Relaxed surfaces of AlPO4NH3 (P3)

Miller indices refer to the conventional cell with roughly a = 4.9 Å, c = 5.2 Å. A slab's termination, or an adsorbate's site, needn't be the most stable one. Unless it was free, the lattice is the bulk crystal's, which may come from another functional.

A (01-12) slab (5 Al, 15 H, 5 N, 20 O and 5 P atoms), relaxed in r2SCAN+rVV10 with the first 20 atoms held:
50
Lattice="4.9237 0 0 0 10.1233 0 0 0 26.7393" pbc="T T F"
O 2.462 9.763 11.555
O 0.577 6.156 11.716
H 2.46 1.516 12.106
N 2.462 2.528 12.315
O 3.31 7.669 12.683
P 2.462 8.952 12.823
H 1.627 2.737 12.887
H 3.299 2.734 12.885
Al 0 7.145 13.009
O 1.036 8.511 13.222
O 0 3.232 13.853
O 3.039 9.748 14.014
H 4.922 5.108 14.403
N 0 6.12 14.613
O 0.848 1.137 14.981
P 0 2.421 15.121
H 0.837 6.326 15.183
H 4.089 6.329 15.184
Al 2.462 0.614 15.307
O 3.498 1.98 15.52
O 1.926 3.252 7.343
O 2.986 0.857 7.535
P 2.087 2.013 8.072
O 0.831 1.354 8.678
Al 4.154 0.84 8.827
H 4.403 8.392 9.172
O 4.872 6.332 9.295
O 3.03 2.194 9.491
N 4.383 9.278 9.705
H 0.349 9.284 10.211
O 0.991 4.164 10.258
P 0.066 5.415 10.437
H 3.637 9.183 10.418
Al 2.534 3.528 10.631
O 3.654 4.766 10.914
O 0.605 3.159 16.358
N 2.248 9.758 16.941
O 3.546 4.952 16.981
H 2.723 8.778 17.02
O 1.31 5.933 17.107
O 3.325 7.429 17.144
H 1.256 9.562 17.06
Al 0.265 4.563 17.298
P 2.764 6.132 17.672
H 2.529 0.16 17.763
N 0.362 4.419 19.231
O 2.776 5.9 19.168
H 1.223 4.943 19.496
H 4.449 4.957 19.527
H 0.353 3.524 19.704

A (01-11) slab (4 Al, 12 H, 4 N, 16 O and 4 P atoms), relaxed in r2SCAN+rVV10 with the first 16 atoms held:
40
Lattice="4.9237 0 0 -2.4619 6.9234 0 0 0 26.3127" pbc="T T F"
O 0.848 3.171 10.689
Al 2.462 2.569 10.823
P 0 4.335 11.246
H 2.46 0.185 11.462
O 3.498 3.787 11.476
N 2.462 1.07 11.995
H 1.627 1.077 12.603
H 3.299 1.075 12.601
O 0.577 4.691 12.634
O 0 1.223 13.679
O -1.614 5.797 14.048
Al 0 5.196 14.182
P 0 0.038 14.606
H -0.002 2.811 14.821
O 1.036 6.413 14.836
N 0 3.696 15.354
O 3.164 1.309 6.972
O 2.279 3.713 7.463
P 2.271 2.286 7.783
O 0.898 1.654 7.989
H 2.186 5.385 8.215
Al 4.309 0.943 8.266
N 2.129 6.137 8.925
O 3.072 1.963 9.223
H 1.308 5.84 9.538
H -1.927 6.029 9.475
O -0.052 5.51 10.286
H -0.903 3.635 15.912
H 0.876 3.637 15.921
O 0.546 0.409 15.983
O 2.527 3.233 16.326
Al 0.116 0.942 17.614
O 3.382 1.359 17.813
P 2.551 2.722 17.767
O 1.109 2.243 18.124
H 2.98 5.359 18.584
O 3.057 3.724 18.752
N -1.798 6.403 18.755
H -0.784 6.508 18.818
H -2.131 6.553 19.705

A (10-11) slab (8 Al, 24 H, 8 N, 32 O and 8 P atoms), relaxed in r2SCAN+rVV10 with the first 32 atoms held:
80
Lattice="7.3481 0 0 -3.2992 9.2783 0 0 0 27.3575" pbc="T T F"
P 3.184 3.745 11.584
P 1.535 8.384 11.584
N -0.717 2.358 11.955
N -2.367 6.997 11.955
H 6.359 1.373 12.107
H 5.797 2.947 12.109
H 4.709 6.012 12.107
H 4.147 7.587 12.109
O 2.19 2.779 12.264
O 0.541 7.418 12.264
O 4.302 4.142 12.511
O 2.652 8.782 12.511
Al 0.696 2.86 13.127
Al -0.954 7.5 13.127
O 0.414 4.473 13.679
O -1.235 9.112 13.679
H 3.618 3.901 14.327
H 1.968 8.54 14.327
O 0.722 1.77 14.466
O -0.927 6.409 14.466
P 1.535 0.546 14.943
P -0.115 5.185 14.943
N 3.332 3.798 15.314
N 1.682 8.437 15.314
H 3.059 2.813 15.466
H 2.497 4.387 15.469
H 1.41 7.452 15.466
H 0.848 9.026 15.469
O -1.109 4.219 15.624
O -2.759 8.858 15.624
O 2.652 0.943 15.87
O 1.002 5.582 15.87
H 3.726 1.152 7.338
O -1.761 7.779 7.29
O 0.386 1.418 7.435
H 0.951 5.753 7.662
H 2.22 1.408 7.941
H -0.424 9.236 8.016
N 3.132 0.951 8.143
P -2.331 7.552 8.627
N 0.92 5.56 8.661
O 3.839 6.496 8.695
P -0.06 1.149 8.815
H 0.725 4.56 8.757
O 5.742 1.213 9.038
H 0.08 6.074 9.017
O -2.995 8.897 9.266
Al 4.167 1.397 9.714
Al 2.467 6.133 9.667
O -1.295 7.116 9.673
O 0.594 2.048 9.862
O 2.034 7.652 10.349
O 3.758 2.975 10.365
H -0.23 2.334 10.925
H -1.943 7.08 10.921
O 2.461 4.984 11.015
O 4.026 0.334 11.112
Al 4.773 4.205 16.438
Al 3.097 8.825 16.477
O 4.725 5.712 17.27
H 0.628 5.528 17.37
H 2.629 0.855 17.483
O 5.71 0.712 17.693
O 4.886 3.039 17.72
O 3.031 7.456 17.665
P 5.938 2.18 18.425
N 0.538 5.568 18.443
P 4.291 6.667 18.353
N 2.668 0.732 18.539
O -0.011 2.633 18.452
H -0.366 6.005 18.648
H 0.49 4.583 18.728
H -1.232 9.193 18.735
O -1.979 7.547 18.839
H 2.195 1.552 18.917
Al 1.888 6.731 19.03
Al 4.421 0.36 19.146
O 3.419 5.959 19.437
O 5.276 1.76 19.772
O 1.232 8.088 19.759
